Relaxed structures: Fm-3m Pd(111) on P6322 BaAl2O4(0001)

13 cells of Pd(111) on 4 of BaAl2O4(0001), with [13-4] along [11-20]; the film is strained by +4.3% and +4.3% in the plane and −3.8% along its normal. The learned potential PET-MAD placed the film on the substrate, for up to three pairs of terminations. DFT then relaxed up to 6 Å on each side of the interface, with the rest of the substrate held and the rest of the film rigid, and the same atoms of each slab alone.

The interface (Al40Ba20O80Pd78), relaxed in r2SCAN+rVV10:
218
Lattice="10.3668 0 0 -5.1834 8.9779 0 0 0 48" pbc="T T F"
O 2.599 1.495 7.379
O 7.783 1.495 7.379
O 0.008 5.984 7.379
O 5.191 5.984 7.379
Ba 5.179 -0.001 7.638
Ba 10.362 -0.001 7.638
Ba 2.587 4.488 7.638
Ba 7.77 4.488 7.638
Al 2.592 1.497 9.109
Al 7.775 1.497 9.109
Al 0 5.986 9.109
Al 5.183 5.986 9.109
O 3.359 0.008 9.694
O 8.542 0.008 9.694
O 0.914 1.577 9.685
O 6.098 1.577 9.685
O 3.496 2.909 9.691
O 8.68 2.909 9.691
O 0.767 4.497 9.694
O 5.95 4.497 9.694
O -1.678 6.066 9.685
O 3.506 6.066 9.685
O 0.904 7.398 9.691
O 6.088 7.398 9.691
Al -0.001 2.993 10.168
Al 5.182 2.993 10.168
Al -2.593 7.482 10.168
Al 2.591 7.482 10.168
Ba -0.001 0.001 11.908
Ba 5.183 0.001 11.908
O 0 2.989 11.909
O 5.184 2.989 11.909
Ba -2.593 4.49 11.908
Ba 2.591 4.49 11.908
O -2.591 7.478 11.909
O 2.592 7.478 11.909
Al 0 2.993 13.65
Al 5.183 2.993 13.65
Al -2.592 7.482 13.65
Al 2.592 7.482 13.65
O 1.823 0 14.127
O 7.006 0 14.127
O -0.911 1.579 14.127
O 4.272 1.579 14.127
O 1.68 2.91 14.127
O 6.864 2.91 14.127
O -0.769 4.489 14.127
O 4.415 4.489 14.127
O -3.503 6.068 14.127
O 1.68 6.068 14.127
O -0.911 7.399 14.127
O 4.272 7.399 14.127
Al 2.592 1.496 14.605
Al 7.775 1.496 14.605
Al 0 5.985 14.605
Al 5.183 5.985 14.605
Ba 0 0 16.344
Ba 5.183 0 16.344
O 2.592 1.496 16.344
O 7.775 1.496 16.344
Ba -2.592 4.489 16.344
Ba 2.592 4.489 16.344
O 0 5.985 16.344
O 5.183 5.985 16.344
Al 2.592 1.496 18.083
Al 7.775 1.496 18.083
Al 0 5.985 18.083
Al 5.183 5.985 18.083
O 3.361 0 18.561
O 8.544 0 18.561
O 0.911 1.579 18.561
O 6.095 1.579 18.561
O -1.68 2.91 18.561
O 3.503 2.91 18.561
O 0.769 4.489 18.561
O 5.952 4.489 18.561
O -1.68 6.068 18.561
O 3.503 6.068 18.561
O -4.272 7.399 18.561
O 0.911 7.399 18.561
Al 0 2.993 19.038
Al 5.183 2.993 19.038
Al -2.592 7.482 19.038
Al 2.592 7.482 19.038
Ba 0 0 20.777
Ba 5.183 0 20.777
O 0 2.993 20.777
O 5.183 2.993 20.777
Ba -2.592 4.489 20.777
Ba 2.592 4.489 20.777
O -2.592 7.482 20.777
O 2.592 7.482 20.777
Al 0 2.993 22.516
Al 5.183 2.993 22.516
Al -2.592 7.482 22.516
Al 2.592 7.482 22.516
O 1.823 0 22.994
O 7.006 0 22.994
O -0.911 1.579 22.994
O 4.272 1.579 22.994
O 1.68 2.91 22.994
O 6.864 2.91 22.994
O -0.769 4.489 22.994
O 4.415 4.489 22.994
O -3.503 6.068 22.994
O 1.68 6.068 22.994
O -0.911 7.399 22.994
O 4.272 7.399 22.994
Al 2.609 1.505 23.47
Al 7.774 1.5 23.492
Al -0.015 5.984 23.497
Al 5.188 5.99 23.47
Ba 5.115 0.016 25.186
O 7.755 1.548 25.248
O 2.886 1.722 25.184
Ba 2.429 4.374 25.153
Ba 7.672 4.466 25.196
O 5.355 6.181 25.195
Ba 5.13 8.867 25.162
O -0.083 5.928 25.256
O -2.589 8.544 26.693
Al 2.418 1.288 26.802
O 5.334 4.045 26.761
Al 4.9 5.73 26.812
O 0.766 1.804 26.868
Al 7.825 1.429 26.99
Al -0.145 6.011 27.008
O 3.201 6.05 26.991
O 3.376 8.863 27.343
O 0.73 7.468 27.424
O -1.838 5.955 27.487
O 6.183 1.409 27.577
O 8.642 2.873 27.565
O 0.641 4.567 27.611
Al 2.462 7.427 27.738
O 5.807 6.792 27.843
Al -2.886 7.302 27.843
O 3.492 2.152 27.86
Al 5.128 2.761 27.884
Al -0.001 2.966 27.869
Pd 9.505 0.17 29.807
Pd 6.634 0.918 29.792
Pd 8.636 2.915 29.822
Pd 0.55 4.973 29.829
Pd -2.23 5.673 29.821
Pd -0.318 7.793 29.775
Pd 3.813 1.568 29.899
Pd 3.242 4.373 29.908
Pd 5.255 6.471 29.866
Pd 1.111 2.216 29.973
Pd 5.95 3.746 29.971
Pd -3.137 8.476 29.994
Pd 2.45 7.074 30.114
Pd 8.348 1.36 32.002
Pd 5.565 2.087 32.049
Pd -0.051 3.432 32.048
Pd -0.705 6.216 32.004
Pd -1.5 8.965 32.039
Pd 0.753 0.638 32.092
Pd 2.79 2.761 32.094
Pd 7.636 4.148 32.061
Pd 4.776 4.896 32.079
Pd 1.97 5.433 32.125
Pd -3.495 6.828 32.066
Pd 4.096 7.588 32.097
Pd 1.205 8.352 32.063
Pd 5.216 0.485 34.2
Pd 2.424 1.122 34.179
Pd -0.4 1.832 34.198
Pd 7.213 2.531 34.182
Pd 4.411 3.235 34.204
Pd 1.59 3.875 34.227
Pd -1.152 4.631 34.192
Pd 6.411 5.281 34.201
Pd 3.598 5.991 34.214
Pd 0.828 6.702 34.194
Pd -1.931 7.364 34.19
Pd 5.643 8.024 34.216
Pd 2.834 8.754 34.191
Pd 9.595 0.218 36.334
Pd 6.804 0.909 36.334
Pd 4.013 1.6 36.334
Pd 1.222 2.29 36.334
Pd -1.569 2.981 36.334
Pd 6.006 3.671 36.334
Pd 3.215 4.362 36.334
Pd 0.424 5.053 36.334
Pd -2.367 5.743 36.334
Pd 5.209 6.434 36.334
Pd 2.418 7.125 36.334
Pd -0.373 7.815 36.334
Pd -3.164 8.506 36.334
Pd 0.824 0.68 38.467
Pd 8.399 1.371 38.467
Pd 5.608 2.061 38.467
Pd 2.817 2.752 38.467
Pd 0.026 3.443 38.467
Pd 7.602 4.133 38.467
Pd 4.811 4.824 38.467
Pd 2.02 5.514 38.467
Pd -0.771 6.205 38.467
Pd -3.562 6.896 38.467
Pd 4.013 7.586 38.467
Pd 1.222 8.277 38.467
Pd -1.569 8.967 38.467
Pd 5.211 0.448 40.624
Pd 2.42 1.139 40.624
Pd -0.371 1.829 40.624
Pd 7.205 2.52 40.624
Pd 4.413 3.211 40.624
Pd 1.622 3.901 40.624
Pd -1.169 4.592 40.624
Pd 6.407 5.282 40.624
Pd 3.616 5.973 40.624
Pd 0.825 6.664 40.624
Pd -1.966 7.354 40.624
Pd 5.61 8.045 40.624
Pd 2.819 8.736 40.624

The strained slab of Fm-3m Pd(111) alone (Pd78), relaxed in r2SCAN+rVV10:
78
Lattice="10.3668 0 0 -5.1834 8.9779 0 0 0 24" pbc="T T F"
Pd 9.61 0.229 6.644
Pd 6.816 0.918 6.643
Pd 4.016 1.609 6.642
Pd 1.239 2.299 6.642
Pd -1.558 2.987 6.643
Pd 6.014 3.678 6.643
Pd 3.226 4.374 6.644
Pd 0.438 5.062 6.644
Pd -2.354 5.751 6.643
Pd 5.222 6.443 6.643
Pd 2.431 7.136 6.645
Pd -0.363 7.827 6.645
Pd -3.152 8.513 6.642
Pd 0.833 0.686 8.801
Pd 8.406 1.376 8.8
Pd 5.613 2.067 8.799
Pd 2.824 2.76 8.803
Pd 0.033 3.446 8.799
Pd 7.609 4.138 8.799
Pd 4.818 4.831 8.801
Pd 2.024 5.522 8.802
Pd -0.765 6.21 8.801
Pd -3.554 6.9 8.8
Pd 4.022 7.592 8.801
Pd 1.229 8.284 8.801
Pd -1.563 8.972 8.803
Pd 5.215 0.455 10.932
Pd 2.425 1.143 10.932
Pd -0.367 1.833 10.931
Pd 7.209 2.525 10.931
Pd 4.418 3.216 10.931
Pd 1.625 3.906 10.931
Pd -1.164 4.594 10.93
Pd 6.412 5.287 10.931
Pd 3.62 5.978 10.932
Pd 0.828 6.67 10.932
Pd -1.962 7.356 10.932
Pd 5.615 8.049 10.931
Pd 2.823 8.741 10.931
Pd 9.601 0.221 13.067
Pd 6.81 0.912 13.067
Pd 4.019 1.602 13.067
Pd 1.228 2.293 13.067
Pd -1.563 2.984 13.067
Pd 6.013 3.674 13.067
Pd 3.222 4.365 13.067
Pd 0.431 5.056 13.067
Pd -2.36 5.746 13.067
Pd 5.215 6.437 13.067
Pd 2.424 7.127 13.067
Pd -0.367 7.818 13.067
Pd -3.158 8.508 13.067
Pd 0.83 0.683 15.2
Pd 8.406 1.373 15.2
Pd 5.615 2.064 15.2
Pd 2.824 2.755 15.2
Pd 0.033 3.445 15.2
Pd 7.608 4.136 15.2
Pd 4.817 4.827 15.2
Pd 2.026 5.517 15.2
Pd -0.765 6.208 15.2
Pd -3.556 6.898 15.2
Pd 4.02 7.589 15.2
Pd 1.229 8.28 15.2
Pd -1.562 8.97 15.2
Pd 5.217 0.451 17.358
Pd 2.426 1.141 17.358
Pd -0.365 1.832 17.358
Pd 7.211 2.523 17.358
Pd 4.42 3.213 17.358
Pd 1.629 3.904 17.358
Pd -1.162 4.595 17.358
Pd 6.414 5.285 17.358
Pd 3.623 5.976 17.358
Pd 0.831 6.666 17.358
Pd -1.96 7.357 17.358
Pd 5.616 8.048 17.358
Pd 2.825 8.738 17.358

The interface (Al40Ba20O80Pd78), relaxed in r2SCAN+rVV10:
218
Lattice="10.3668 0 0 -5.1834 8.9779 0 0 0 48" pbc="T T F"
Al 2.585 1.495 7.383
Al 7.768 1.495 7.383
Al -0.007 5.984 7.383
Al 5.177 5.984 7.383
O 3.333 0.004 7.601
O 8.517 0.004 7.601
O 0.919 1.592 7.593
O 6.102 1.592 7.593
O 3.5 2.888 7.613
O 8.683 2.888 7.613
O 0.742 4.493 7.601
O 5.925 4.493 7.601
O -1.673 6.081 7.593
O 3.511 6.081 7.593
O 0.908 7.376 7.613
O 6.091 7.376 7.613
Al -0.005 2.991 8.033
Al 5.178 2.991 8.033
Al -2.597 7.48 8.033
Al 2.587 7.48 8.033
Ba 5.179 -0.001 9.767
Ba 10.362 -0.001 9.767
O 0.004 2.99 9.783
O 5.188 2.99 9.783
Ba 2.587 4.488 9.767
Ba 7.771 4.488 9.767
O -2.587 7.479 9.783
O 2.596 7.479 9.783
Al 0 2.993 11.521
Al 5.183 2.993 11.521
Al -2.592 7.482 11.521
Al 2.592 7.482 11.521
O 1.823 0 11.999
O 7.006 0 11.999
O -0.911 1.579 11.999
O 4.272 1.579 11.999
O 1.68 2.91 11.999
O 6.864 2.91 11.999
O -0.769 4.489 11.999
O 4.415 4.489 11.999
O -3.503 6.068 11.999
O 1.68 6.068 11.999
O -0.911 7.399 11.999
O 4.272 7.399 11.999
Al 2.592 1.496 12.476
Al 7.775 1.496 12.476
Al 0 5.985 12.476
Al 5.183 5.985 12.476
Ba 0 0 14.216
Ba 5.183 0 14.216
O 2.592 1.496 14.216
O 7.775 1.496 14.216
Ba -2.592 4.489 14.216
Ba 2.592 4.489 14.216
O 0 5.985 14.216
O 5.183 5.985 14.216
Al 2.592 1.496 15.955
Al 7.775 1.496 15.955
Al 0 5.985 15.955
Al 5.183 5.985 15.955
O 3.361 0 16.432
O 8.544 0 16.432
O 0.911 1.579 16.432
O 6.095 1.579 16.432
O -1.68 2.91 16.432
O 3.503 2.91 16.432
O 0.769 4.489 16.432
O 5.952 4.489 16.432
O -1.68 6.068 16.432
O 3.503 6.068 16.432
O -4.272 7.399 16.432
O 0.911 7.399 16.432
Al 0 2.993 16.91
Al 5.183 2.993 16.91
Al -2.592 7.482 16.91
Al 2.592 7.482 16.91
Ba 0 0 18.649
Ba 5.183 0 18.649
O 0 2.993 18.649
O 5.183 2.993 18.649
Ba -2.592 4.489 18.649
Ba 2.592 4.489 18.649
O -2.592 7.482 18.649
O 2.592 7.482 18.649
Al 0 2.993 20.388
Al 5.183 2.993 20.388
Al -2.592 7.482 20.388
Al 2.592 7.482 20.388
O 1.823 0 20.866
O 7.006 0 20.866
O -0.911 1.579 20.866
O 4.272 1.579 20.866
O 1.68 2.91 20.866
O 6.864 2.91 20.866
O -0.769 4.489 20.866
O 4.415 4.489 20.866
O -3.503 6.068 20.866
O 1.68 6.068 20.866
O -0.911 7.399 20.866
O 4.272 7.399 20.866
Al 2.592 1.496 21.343
Al 7.775 1.496 21.343
Al 0 5.985 21.343
Al 5.183 5.985 21.343
Ba -0.004 0.007 23.057
Ba 5.182 0.012 23.064
O 7.788 1.424 23.102
O 2.6 1.515 23.071
Ba -2.585 4.497 23.078
Ba 2.582 4.504 23.073
O 0.005 5.906 23.072
O 5.162 6.069 23.088
Al 2.591 1.516 24.802
Al -0.012 5.979 24.806
Al 5.189 6.035 24.834
Al 7.752 1.501 24.853
O 0.899 1.596 25.239
O 5.949 4.513 25.222
O -1.699 6.089 25.241
O 0.904 7.423 25.171
O 3.354 0.017 25.265
O 6.071 1.669 25.31
O -1.671 2.914 25.276
O 3.497 2.932 25.284
O 0.721 4.491 25.363
O 3.522 6.139 25.36
O -4.225 7.402 25.376
O 8.441 0.019 25.497
Al 5.16 3.076 25.84
Al -0.013 2.968 25.854
Al -2.533 7.502 25.86
Al 2.498 7.459 25.91
Ba 0.043 0.036 27.315
Ba 5.192 0.043 27.282
Ba -2.598 4.513 27.301
Ba 2.565 4.491 27.326
O -0.003 2.811 27.595
O 5.148 3.237 27.581
O 2.181 7.257 27.628
O -2.336 7.509 27.6
Pd 0.039 2.403 29.695
Pd 4.908 3.557 29.672
Pd 1.416 7.084 29.674
Pd -1.764 7.717 29.67
Pd 8.399 0.222 29.931
Pd 2.84 1.554 29.895
Pd -0.73 5.12 29.941
Pd 4.095 6.426 29.918
Pd 5.643 0.917 30.026
Pd 7.672 2.933 29.993
Pd 6.744 5.687 29.992
Pd 2.048 4.29 30.086
Pd -4.36 8.513 30.061
Pd 0.02 8.148 31.911
Pd -0.387 0.764 32.043
Pd 3.731 4.787 32.04
Pd 7.225 1.349 32.14
Pd 4.415 2.097 32.059
Pd 1.606 2.656 32.076
Pd -1.09 3.465 32.058
Pd 6.395 4.085 32.072
Pd 0.881 5.563 32.066
Pd -1.966 6.215 32.055
Pd 5.614 6.898 32.145
Pd 2.829 7.573 32.055
Pd -2.653 8.933 32.065
Pd 4.084 0.43 34.179
Pd 1.253 1.103 34.194
Pd 8.836 1.851 34.204
Pd 6.022 2.519 34.209
Pd 3.235 3.204 34.191
Pd 0.472 3.906 34.192
Pd -2.336 4.589 34.198
Pd 5.242 5.271 34.213
Pd 2.474 5.961 34.189
Pd -0.343 6.661 34.178
Pd -3.12 7.354 34.208
Pd 4.419 8.075 34.206
Pd 1.616 8.699 34.187
Pd 8.427 0.204 36.331
Pd 5.635 0.895 36.331
Pd 2.844 1.586 36.331
Pd 0.053 2.276 36.331
Pd 7.629 2.967 36.331
Pd 4.838 3.658 36.331
Pd 2.047 4.348 36.331
Pd -0.744 5.039 36.331
Pd 6.832 5.729 36.331
Pd 4.04 6.42 36.331
Pd 1.25 7.111 36.331
Pd -1.542 7.801 36.331
Pd -4.333 8.492 36.331
Pd -0.345 0.666 38.463
Pd 7.231 1.357 38.463
Pd 4.44 2.047 38.463
Pd 1.649 2.738 38.463
Pd -1.142 3.429 38.463
Pd 6.433 4.119 38.463
Pd 3.642 4.81 38.463
Pd 0.851 5.5 38.463
Pd -1.94 6.191 38.463
Pd 5.636 6.882 38.463
Pd 2.845 7.572 38.463
Pd 0.054 8.263 38.463
Pd -2.737 8.953 38.463
Pd 4.043 0.434 40.621
Pd 1.251 1.125 40.621
Pd 8.827 1.815 40.621
Pd 6.036 2.506 40.621
Pd 3.245 3.197 40.621
Pd 0.454 3.887 40.621
Pd -2.337 4.578 40.621
Pd 5.239 5.268 40.621
Pd 2.448 5.959 40.621
Pd -0.344 6.65 40.621
Pd -3.135 7.34 40.621
Pd 4.441 8.031 40.621
Pd 1.65 8.722 40.621
